Relaxed structures: P63/mmc InSe(0001) on Cmcm KCuO2(010)

7 cells of InSe(0001) on 4 of KCuO2(010), with [1-100] along [10-1]; the film is strained by −0.5% and −4.8% in the plane and +1.7% along its normal. The learned potential PET-MAD placed the film on the substrate, for up to three pairs of terminations. DFT then relaxed up to 6 Å on each side of the interface, with the rest of the substrate held and the rest of the film rigid, and the same atoms of each slab alone.

The interface (32 Cu, 42 In, 32 K, 64 O and 42 Se atoms), relaxed in r2SCAN+rVV10:
212
Lattice="4.301 5.4063 0 -8.6021 10.8126 0 0 0 60.48" pbc="T T F"
K -2.145 6.758 6.598
K 2.156 6.758 6.598
K -6.446 12.165 6.598
K -2.145 12.165 6.598
O 0.006 0.027 7.513
O 0.005 2.677 7.514
O -4.295 5.434 7.513
O 0.006 5.434 7.513
O -4.296 8.083 7.514
O 0.005 8.083 7.514
O -4.295 10.84 7.513
O -4.296 13.489 7.514
Cu 0.002 4.055 8.695
Cu -4.299 9.462 8.695
Cu 0.003 9.462 8.695
Cu -4.299 14.868 8.695
Cu 0.002 1.351 8.766
Cu -4.299 6.758 8.766
Cu 0.002 6.758 8.766
Cu -4.299 12.164 8.766
O -0.002 2.732 9.946
O 0.001 5.377 9.947
O -4.303 8.139 9.946
O -0.002 8.139 9.946
O -4.3 10.783 9.947
O 0.001 10.783 9.947
O -4.303 13.545 9.946
O -4.3 16.189 9.947
K -2.145 4.053 11.032
K 2.156 4.053 11.032
K -6.446 9.459 11.032
K -2.145 9.459 11.032
K 0 1.352 12.197
K -4.301 6.758 12.197
K 0 6.758 12.197
K -4.301 12.164 12.197
O -2.151 5.432 13.287
O 2.151 5.432 13.287
O -2.15 8.084 13.287
O 2.151 8.084 13.287
O -6.452 10.838 13.287
O -2.151 10.838 13.287
O -6.452 13.49 13.287
O -2.151 13.49 13.287
Cu -2.151 4.055 14.481
Cu 2.151 4.055 14.481
Cu -2.151 6.758 14.541
Cu 2.151 6.758 14.541
Cu -6.452 9.461 14.481
Cu -2.151 9.461 14.481
Cu -6.452 12.164 14.541
Cu -2.151 12.164 14.541
O -2.151 2.729 15.734
O 2.151 2.729 15.734
O -2.151 5.381 15.734
O 2.151 5.381 15.734
O -6.452 8.135 15.734
O -2.151 8.135 15.734
O -6.452 10.787 15.734
O -2.151 10.787 15.734
K 0 4.055 16.824
K -4.301 9.461 16.824
K 0 9.461 16.824
K -4.301 14.867 16.824
K -2.151 6.758 17.993
K 2.151 6.758 17.993
K -6.452 12.164 17.993
K -2.151 12.164 17.993
O 0 0.025 19.083
O 0 2.678 19.083
O -4.301 5.432 19.083
O 0 5.432 19.083
O -4.301 8.084 19.083
O 0 8.084 19.083
O -4.301 10.838 19.083
O -4.301 13.49 19.083
Cu 0 1.352 20.336
Cu 0 4.055 20.277
Cu -4.301 6.758 20.336
Cu 0 6.758 20.336
Cu -4.301 9.461 20.277
Cu 0 9.461 20.277
Cu -4.301 12.164 20.336
Cu -4.301 14.867 20.277
O 0 2.729 21.53
O 0 5.381 21.53
O -4.301 8.135 21.53
O 0 8.135 21.53
O -4.301 10.787 21.53
O 0 10.787 21.53
O -4.301 13.541 21.53
O -4.301 16.193 21.53
K -2.151 4.055 22.62
K 2.151 4.055 22.62
K -6.452 9.461 22.62
K -2.151 9.461 22.62
K 0.008 1.355 23.778
K -4.286 6.762 23.785
K 0.019 6.756 23.781
K -4.298 12.159 23.784
O -2.137 5.435 24.874
O 2.161 5.436 24.876
O -2.124 8.076 24.87
O 2.172 8.079 24.874
O -6.466 10.848 24.874
O -2.119 10.844 24.869
O -6.438 13.488 24.878
O -2.167 13.486 24.871
Cu -6.488 9.463 26.048
Cu -2.088 9.461 26.044
Cu -2.11 4.054 26.053
Cu 2.171 4.056 26.057
Cu -2.114 6.755 26.125
Cu 2.18 6.758 26.127
Cu -6.454 12.168 26.129
Cu -2.136 12.165 26.123
O -2.087 2.733 27.303
O 2.172 2.736 27.309
O -2.102 5.374 27.304
O 2.175 5.379 27.306
O -2.086 8.14 27.296
O -6.48 10.783 27.301
O -2.076 10.78 27.295
O -2.179 13.548 27.298
K -4.284 9.475 28.119
K 0.039 4.069 28.282
K 0.059 9.407 28.263
K -4.303 14.907 28.301
Se -1.01 7.064 31.218
Se -7.163 11.692 31.21
Se -1.642 3.207 31.265
Se 2.056 4.744 31.255
Se -0.403 10.937 31.283
Se -3.475 13.23 31.258
Se -4.09 9.378 31.369
In -0.795 1.102 32.577
In -0.202 4.975 32.592
In -3.228 7.251 32.609
In 0.4 8.813 32.598
In -6.391 9.61 32.604
In -2.64 11.165 32.626
In -5.738 13.442 32.578
In -0.81 1.096 35.366
In -0.196 4.959 35.373
In -3.264 7.271 35.381
In 0.418 8.817 35.376
In -6.347 9.594 35.378
In -2.653 11.14 35.391
In -5.729 13.451 35.366
Se -1.63 3.198 36.695
Se 2.056 4.743 36.695
Se -1.016 7.06 36.695
Se -4.088 9.377 36.695
Se -0.401 10.921 36.695
Se -7.16 11.694 36.695
Se -3.474 13.238 36.695
Se -0.808 1.093 39.858
Se -0.193 4.955 39.858
Se -3.265 7.272 39.858
Se 0.421 8.817 39.858
Se -6.338 9.589 39.858
Se -2.651 11.134 39.858
Se -5.723 13.451 39.858
In -1.626 3.19 41.182
In 2.061 4.735 41.182
In -1.011 7.052 41.182
In -4.084 9.369 41.182
In -0.397 10.914 41.182
In -7.156 11.686 41.182
In -3.469 13.23 41.182
In -1.631 3.191 43.969
In 2.056 4.735 43.969
In -1.016 7.052 43.969
In -4.089 9.37 43.969
In -0.402 10.914 43.969
In -7.161 11.687 43.969
In -3.474 13.231 43.969
Se -0.811 1.093 45.297
Se -0.197 4.954 45.297
Se -3.269 7.271 45.297
Se 0.418 8.816 45.297
Se -6.341 9.588 45.297
Se -2.654 11.133 45.297
Se -5.727 13.45 45.297
Se -1.627 3.202 48.458
Se 2.06 4.746 48.458
Se -1.013 7.063 48.458
Se -4.085 9.38 48.458
Se -0.398 10.925 48.458
Se -7.157 11.697 48.458
Se -3.47 13.242 48.458
In -0.809 1.104 49.783
In -0.194 4.966 49.783
In -3.267 7.283 49.783
In 0.42 8.828 49.783
In -6.339 9.6 49.783
In -2.652 11.145 49.783
In -5.724 13.461 49.783
In -0.81 1.094 52.565
In -0.196 4.956 52.565
In -3.268 7.273 52.565
In 0.418 8.818 52.565
In -6.34 9.59 52.565
In -2.654 11.134 52.565
In -5.726 13.451 52.565
Se -1.629 3.197 53.888
Se 2.058 4.741 53.888
Se -1.015 7.058 53.888
Se -4.087 9.375 53.888
Se -0.4 10.92 53.888
Se -7.159 11.692 53.888
Se -3.472 13.237 53.888

The strained slab of P63/mmc InSe(0001) alone (42 In and 42 Se atoms), relaxed in r2SCAN+rVV10:
84
Lattice="4.301 5.4063 0 -8.6021 10.8126 0 0 0 35.84" pbc="T T F"
Se -1.625 3.207 6.608
Se 2.062 4.75 6.609
Se -1.011 7.066 6.607
Se -4.081 9.385 6.608
Se -0.394 10.928 6.607
Se -7.154 11.701 6.608
Se -3.467 13.246 6.609
In -0.806 1.107 7.934
In -0.191 4.968 7.935
In -3.263 7.284 7.935
In 0.422 8.828 7.934
In -6.336 9.603 7.935
In -2.647 11.147 7.935
In -5.722 13.463 7.934
In -0.807 1.103 10.717
In -0.193 4.965 10.717
In -3.264 7.281 10.717
In 0.421 8.826 10.718
In -6.337 9.599 10.717
In -2.651 11.143 10.718
In -5.723 13.46 10.718
Se -1.625 3.203 12.04
Se 2.061 4.748 12.04
Se -1.011 7.065 12.04
Se -4.083 9.382 12.04
Se -0.396 10.926 12.04
Se -7.155 11.699 12.04
Se -3.469 13.243 12.04
Se -0.803 1.098 15.203
Se -0.188 4.96 15.203
Se -3.261 7.277 15.203
Se 0.426 8.822 15.203
Se -6.333 9.594 15.203
Se -2.646 11.139 15.203
Se -5.718 13.456 15.203
In -1.621 3.195 16.527
In 2.066 4.74 16.527
In -1.006 7.057 16.527
In -4.079 9.374 16.527
In -0.392 10.919 16.527
In -7.151 11.691 16.527
In -3.464 13.236 16.527
In -1.626 3.196 19.314
In 2.061 4.74 19.314
In -1.012 7.058 19.314
In -4.084 9.374 19.314
In -0.397 10.919 19.314
In -7.156 11.691 19.314
In -3.469 13.236 19.314
Se -0.806 1.098 20.641
Se -0.192 4.959 20.641
Se -3.264 7.276 20.641
Se 0.423 8.821 20.641
Se -6.336 9.593 20.641
Se -2.65 11.138 20.641
Se -5.722 13.455 20.641
Se -1.622 3.207 23.803
Se 2.064 4.751 23.803
Se -1.008 7.068 23.803
Se -4.08 9.385 23.803
Se -0.393 10.93 23.803
Se -7.152 11.702 23.803
Se -3.465 13.247 23.803
In -0.804 1.109 25.128
In -0.19 4.971 25.128
In -3.262 7.288 25.128
In 0.425 8.832 25.128
In -6.334 9.605 25.128
In -2.647 11.149 25.128
In -5.719 13.466 25.128
In -0.806 1.099 27.909
In -0.191 4.961 27.909
In -3.263 7.278 27.909
In 0.423 8.822 27.909
In -6.335 9.595 27.909
In -2.649 11.139 27.909
In -5.721 13.456 27.909
Se -1.624 3.202 29.233
Se 2.063 4.746 29.233
Se -1.01 7.063 29.233
Se -4.082 9.38 29.233
Se -0.395 10.925 29.233
Se -7.154 11.697 29.233
Se -3.467 13.242 29.233
